Relaxed structures: Fm-3m Au(111) on P63/mmc Lu(0001)

4 cells of Au(111) on 3 of Lu(0001), with [1-10] along [1-100]; the film is strained by +4.2% and +4.2% in the plane and −5.5% along its normal. The learned potential PET-MAD placed the film on the substrate, for up to three pairs of terminations. DFT then relaxed up to 6 Å on each side of the interface, with the rest of the substrate held and the rest of the film rigid, and the same atoms of each slab alone.

The interface (Au20Lu15), relaxed in r2SCAN+rVV10:
35
Lattice="0 6.0619 0 -5.2497 -3.0309 0 0 0 35.84" pbc="T T F"
Lu -1.753 1 6.814
Lu -3.503 4.031 6.814
Lu -0.003 4.031 6.814
Lu -1.752 -1.01 9.44
Lu -3.502 2.021 9.44
Lu -0.003 2.021 9.44
Lu -3.5 -2.021 12.154
Lu -1.75 1.01 12.154
Lu 0 4.041 12.154
Lu -3.498 2.001 14.834
Lu -1.722 -0.989 14.86
Lu -0.029 2.044 14.851
Lu -3.519 -2.028 17.471
Lu -5.228 0.982 17.763
Lu -1.795 0.977 17.774
Au -3.479 -0.484 19.729
Au -3.48 2.464 19.707
Au -0.846 2.485 19.97
Au -0.841 5.552 19.98
Au -4.922 -2.031 22.184
Au -4.91 0.998 22.221
Au -2.356 -0.525 22.315
Au -2.358 2.525 22.308
Au -4.073 -0.523 24.508
Au -1.448 0.992 24.508
Au -4.073 2.508 24.508
Au -1.448 4.023 24.508
Au -3.198 0.991 26.749
Au -0.574 2.507 26.749
Au -3.198 4.022 26.749
Au -0.574 5.538 26.749
Au -4.947 -2.037 29.029
Au -2.322 -0.521 29.029
Au -4.947 0.994 29.029
Au -2.322 2.51 29.029

The strained slab of Fm-3m Au(111) alone (Au20), relaxed in r2SCAN+rVV10:
20
Lattice="0 6.0619 0 -5.2497 -3.0309 0 0 0 22.4" pbc="T T F"
Au -3.21 1.005 6.715
Au -0.585 2.52 6.715
Au -3.21 4.035 6.715
Au -0.585 5.551 6.715
Au -4.956 -2.017 8.965
Au -2.331 -0.502 8.965
Au -4.956 1.014 8.965
Au -2.331 2.529 8.965
Au -4.082 -0.501 11.197
Au -1.457 1.014 11.197
Au -4.082 2.53 11.197
Au -1.457 4.045 11.197
Au -3.207 1.013 13.438
Au -0.582 2.529 13.438
Au -3.207 4.044 13.438
Au -0.582 5.559 13.438
Au -4.956 -2.015 15.717
Au -2.331 -0.499 15.717
Au -4.956 1.016 15.717
Au -2.331 2.532 15.717
